Relaxed crystal structures

SiSe (Pnma), relaxed in r2SCAN+rVV10:
{"group": "Pnma", "cell": {"a": 10.506, "b": 3.603, "c": 4.626}, "sites": [["Si", "4c", 0.119, 0.25, 0.0933], ["Se", "4c", 0.8488, 0.25, 0.5547]]}

SiS2 (P21/c), relaxed in r2SCAN+rVV10:
{"group": "P2_1/c", "cell": {"a": 6.526, "b": 15.585, "c": 11.504, "beta": 90.95}, "sites": [["Si", "4e", 0.1611, 0.1574, 0.2836], ["Si", "4e", 0.1665, 0.5063, 0.2888], ["Si", "4e", 0.335, 0.1486, 0.7246], ["Si", "4e", 0.3371, 0.6959, 0.219], ["S", "4e", 0.0869, 0.6765, 0.1001], ["S", "4e", 0.1663, 0.2479, 0.1458], ["S", "4e", 0.1551, 0.0319, 0.2091], ["S", "4e", 0.223, 0.1065, 0.8891], ["S", "4e", 0.2808, 0.0353, 0.6247], ["S", "4e", 0.3439, 0.6752, 0.7807], ["S", "4e", 0.3306, 0.6124, 0.3656], ["S", "4e", 0.4182, 0.1716, 0.3984]]}
